Relaxed structures from a DFT study of the reaction N-H* + AlMe2(OiPr) → N-AlMe2* + iPrOH (first ligand exchange) on β-Si3N4(0001) with 6.0 NH2 and 6.0 NH per nm²

They can include metastable forms, forms that only their symmetry keeps from distorting, and reference structures, such as a clean host or a free molecule. Many lattices were held, and may come from another functional. Learned potentials proposed many of the starting structures, and made any amorphous part.

A slab (1 Al, 2 C, 50 H, 69 N and 45 Si atoms), relaxed in r2SCAN+rVV10 with the first 60 atoms held:
167
Lattice="13.1581 0 0 -6.5791 11.3953 0 0 0 27.5" pbc="T T F"
H 10.907 0.976 6
H 6.859 1.361 6
H 1.971 1.461 6
H 4.328 4.775 6
H 0.28 5.159 6
H 8.55 5.26 6
H -2.251 8.573 6
H 6.859 8.958 6
H 1.971 9.058 6
H 4.546 1.866 6.36
H -0.657 2.727 6.36
H 9.268 3.005 6.359
H -2.033 5.664 6.36
H 5.922 6.525 6.36
H 2.69 6.803 6.359
H 4.546 9.463 6.36
H -0.657 10.323 6.36
H -3.89 10.602 6.359
N 8.772 0 7.197
Si 10.487 0.212 7.197
Si 7.731 1.378 7.197
Si 1.52 2.207 7.197
N -0.203 2.392 7.197
N 4.609 2.426 7.197
N 8.752 2.779 7.197
N 2.193 3.798 7.197
Si 3.908 4.011 7.197
Si 1.152 5.177 7.197
Si 8.099 6.006 7.197
N -1.97 6.225 7.197
N 6.376 6.19 7.197
N 2.173 6.577 7.197
N -4.386 7.597 7.197
Si -2.672 7.809 7.197
Si 7.731 8.975 7.197
Si 1.52 9.804 7.197
N -0.203 9.989 7.197
N 4.609 10.023 7.197
N -4.406 10.375 7.197
N 4.386 0 8.649
N 10.985 1.02 8.649
N 1.97 1.372 8.649
N 6.782 1.406 8.649
Si 5.059 1.591 8.649
Si -1.152 2.42 8.649
Si 9.251 3.586 8.649
N -2.193 3.798 8.649
N 4.406 4.818 8.649
N 0.203 5.205 8.649
N 8.549 5.171 8.649
Si -1.52 5.39 8.649
Si 5.427 6.218 8.649
Si 2.672 7.384 8.649
N 4.386 7.597 8.649
N -2.173 8.617 8.649
N 1.97 8.969 8.649
N 6.782 9.003 8.649
Si 5.059 9.188 8.649
Si -1.152 10.017 8.649
Si -3.908 11.183 8.649
N 8.773 0.001 10.118
Si 10.496 0.199 10.095
Si 7.743 1.392 10.096
Si 1.506 2.207 10.1
N -0.215 2.401 10.088
N 4.61 2.406 10.088
N 8.754 2.8 10.094
N 2.193 3.799 10.132
Si 3.914 3.995 10.101
Si 1.158 5.189 10.103
Si 8.085 6.011 10.102
N -1.962 6.214 10.095
N 6.359 6.194 10.099
N 2.184 6.59 10.096
N -4.388 7.603 10.137
Si -2.665 7.798 10.104
Si 7.728 8.988 10.104
Si 1.512 9.807 10.096
N -0.215 9.975 10.098
N 4.614 10.007 10.106
N -4.403 10.387 10.096
N 10.987 1.019 11.527
N 6.792 1.41 11.54
Si 5.075 1.557 11.531
Si -1.166 2.416 11.545
N 1.974 8.979 11.55
N 1.957 1.37 11.552
Si 9.241 3.613 11.556
N -2.196 3.807 11.643
N 4.415 4.792 11.557
N 0.218 5.236 11.561
N 8.529 5.19 11.56
Si -1.505 5.391 11.559
Si 5.409 6.209 11.556
Si 2.676 7.401 11.553
N -2.165 8.588 11.567
N 6.782 9.016 11.561
Si 5.051 9.219 11.61
Si -1.143 9.982 11.568
Si -3.908 11.193 11.555
N -2.185 11.364 11.644
N 4.388 7.602 11.66
N -0.145 2.441 12.915
N 4.547 2.401 12.899
N 8.729 2.761 12.941
N -2.029 6.247 12.946
N 6.415 6.218 12.94
N -4.408 10.325 12.948
Si 10.502 0.235 12.997
Si 7.72 1.387 13.002
Si 1.544 2.216 13.009
Si 3.915 3.974 13.005
Si 1.156 5.167 13.02
Si 8.106 6.005 13.03
N 2.187 6.537 12.951
Si -2.691 7.819 13.027
Si 7.723 8.963 12.996
Si 1.59 9.847 12.991
N -0.121 9.991 12.957
N 4.569 10.055 13.01
N 8.784 0.039 13.14
N 2.204 3.805 13.17
N 8.755 7.6 13.197
H 4.144 1.778 13.599
H 9.524 2.637 13.581
H -0.478 3.13 13.592
H -2.45 5.606 13.621
H 2.974 6.461 13.596
H -3.632 10.245 13.61
H -0.449 10.703 13.615
H 5.944 6.646 13.733
N 10.859 1.297 14.318
N 6.717 1.281 14.408
N 2.108 1.394 14.419
N 4.427 4.728 14.442
N 0.151 5.092 14.422
N 8.657 5.186 14.44
N -2.256 8.737 14.424
N 2.234 9.07 14.446
H 1.85 0.427 14.548
H 11.839 1.503 14.459
H 6.031 2.015 14.537
H -0.527 5.832 14.548
H 1.97 8.09 14.522
H -1.278 8.964 14.542
N 6.713 9.08 14.468
H 8.414 4.212 14.558
H 5.406 4.873 14.636
Al 4.516 9.202 14.707
H 6.808 10.031 14.823
H 10.456 0.976 15.188
H 7.085 8.474 15.196
H 7.232 1.114 15.264
H 2.05 1.92 15.28
H 3.895 4.566 15.282
H 0.638 4.885 15.284
H 8.632 5.703 15.308
H -2.672 8.42 15.29
H 1.885 9.554 15.271
H 3.637 6.72 15.369
C 4.361 7.466 15.684
H 5.29 6.919 15.896
H 5.406 11.27 16.192
C 4.7 10.436 16.288
H 4.011 7.834 16.66
H 3.762 10.877 16.66
H 5.069 9.82 17.12

A slab (1 Al, 2 C, 50 H, 69 N and 45 Si atoms), relaxed in r2SCAN+rVV10 with the first 60 atoms held:
167
Lattice="13.1581 0 0 -6.5791 11.3953 0 0 0 27.5" pbc="T T F"
H 10.907 0.976 6
H 6.859 1.361 6
H 1.971 1.461 6
H 4.328 4.775 6
H 0.28 5.159 6
H 8.55 5.26 6
H -2.251 8.573 6
H 6.859 8.958 6
H 1.971 9.058 6
H 4.546 1.866 6.36
H -0.657 2.727 6.36
H 9.268 3.005 6.359
H -2.033 5.664 6.36
H 5.922 6.525 6.36
H 2.69 6.803 6.359
H 4.546 9.463 6.36
H -0.657 10.323 6.36
H -3.89 10.602 6.359
N 8.772 0 7.197
Si 10.487 0.212 7.197
Si 7.731 1.378 7.197
Si 1.52 2.207 7.197
N -0.203 2.392 7.197
N 4.609 2.426 7.197
N 8.752 2.779 7.197
N 2.193 3.798 7.197
Si 3.908 4.011 7.197
Si 1.152 5.177 7.197
Si 8.099 6.006 7.197
N -1.97 6.225 7.197
N 6.376 6.19 7.197
N 2.173 6.577 7.197
N -4.386 7.597 7.197
Si -2.672 7.809 7.197
Si 7.731 8.975 7.197
Si 1.52 9.804 7.197
N -0.203 9.989 7.197
N 4.609 10.023 7.197
N -4.406 10.375 7.197
N 4.386 0 8.649
N 10.985 1.02 8.649
N 1.97 1.372 8.649
N 6.782 1.406 8.649
Si 5.059 1.591 8.649
Si -1.152 2.42 8.649
Si 9.251 3.586 8.649
N -2.193 3.798 8.649
N 4.406 4.818 8.649
N 0.203 5.205 8.649
N 8.549 5.171 8.649
Si -1.52 5.39 8.649
Si 5.427 6.218 8.649
Si 2.672 7.384 8.649
N 4.386 7.597 8.649
N -2.173 8.617 8.649
N 1.97 8.969 8.649
N 6.782 9.003 8.649
Si 5.059 9.188 8.649
Si -1.152 10.017 8.649
Si -3.908 11.183 8.649
Si 10.492 0.2 10.102
Si 7.738 1.389 10.102
Si 1.505 2.207 10.102
N -0.22 2.391 10.095
N 4.617 2.413 10.094
N 8.76 2.791 10.094
N 2.193 3.798 10.132
Si 3.914 3.998 10.101
Si 1.159 5.189 10.101
Si 8.086 6.006 10.102
N -1.962 6.211 10.094
N 6.361 6.19 10.094
N 2.182 6.59 10.093
N -4.386 7.597 10.133
Si -2.664 7.798 10.102
Si 7.739 8.987 10.101
Si 1.505 9.802 10.107
N -0.219 9.989 10.093
N 4.617 10.01 10.094
N -4.4 10.389 10.094
N 2.193 11.393 10.134
N 4.383 0.002 11.641
N 10.992 0.999 11.558
N 1.949 1.374 11.556
N 6.795 1.422 11.555
Si 5.077 1.586 11.554
Si -1.164 2.408 11.556
Si 9.245 3.6 11.557
N 10.964 3.797 11.647
N 4.414 4.799 11.555
N 0.215 5.221 11.556
N 8.53 5.174 11.556
Si -1.506 5.385 11.556
Si 5.418 6.205 11.555
Si 2.668 7.402 11.551
N 4.387 7.597 11.645
N -2.168 8.6 11.555
N 1.943 8.97 11.565
N 6.795 9.018 11.555
Si 5.076 9.183 11.551
Si -1.165 10.009 11.553
Si -3.913 11.198 11.555
N -0.156 2.427 12.936
N 4.562 2.448 12.936
N 8.753 2.723 12.938
N -2.02 6.249 12.936
N 6.423 6.222 12.937
N 2.202 6.5 12.931
N -0.165 10.035 12.932
N 4.555 10.046 12.933
N -4.402 10.32 12.938
Si 10.471 0.227 13.021
Si 7.72 1.362 13.023
Si 1.537 2.207 13.018
Si 3.9 4.019 13.015
Si 1.147 5.154 13.015
Si 8.117 6.007 13.019
Si -2.68 7.824 13.018
Si 7.725 8.96 13.016
Si 1.524 9.808 13.04
N 8.77 0 13.19
N 2.196 3.794 13.181
N -4.386 7.597 13.184
H 4.143 1.814 13.618
H 9.511 2.678 13.621
H -0.494 3.109 13.617
H -2.438 5.616 13.62
H 2.99 6.395 13.575
H 6.083 6.9 13.62
H 4.149 9.401 13.608
H -3.639 10.268 13.615
H -0.509 10.713 13.614
H 1.863 7.917 14.204
N 10.937 1.124 14.418
N 6.71 1.295 14.42
N 2.098 1.374 14.424
N 4.34 4.929 14.419
N 0.147 5.101 14.422
N 8.675 5.174 14.426
N -2.23 8.725 14.421
N 1.972 8.912 14.432
N 6.719 8.9 14.426
H 11.917 1.351 14.522
H -0.518 5.854 14.543
H -1.246 8.938 14.531
H 6.081 9.678 14.548
H 1.796 0.417 14.55
H 6.045 2.042 14.561
H 8.367 4.22 14.558
H 5.323 5.129 14.552
H 10.522 0.828 15.291
H 7.171 1.031 15.28
H 2.029 1.904 15.283
H 3.905 4.614 15.277
H 0.648 4.911 15.28
H 8.613 5.707 15.283
H -2.634 8.389 15.286
H 7.239 8.72 15.276
Al 2.376 9.151 16.145
H 8.812 0.338 16.306
H 3.604 6.964 16.524
C 2.296 10.901 17.011
C 2.858 7.52 17.106
H 1.993 6.853 17.211
H 1.401 10.955 17.645
H 3.147 11.087 17.677
H 3.264 7.682 18.108
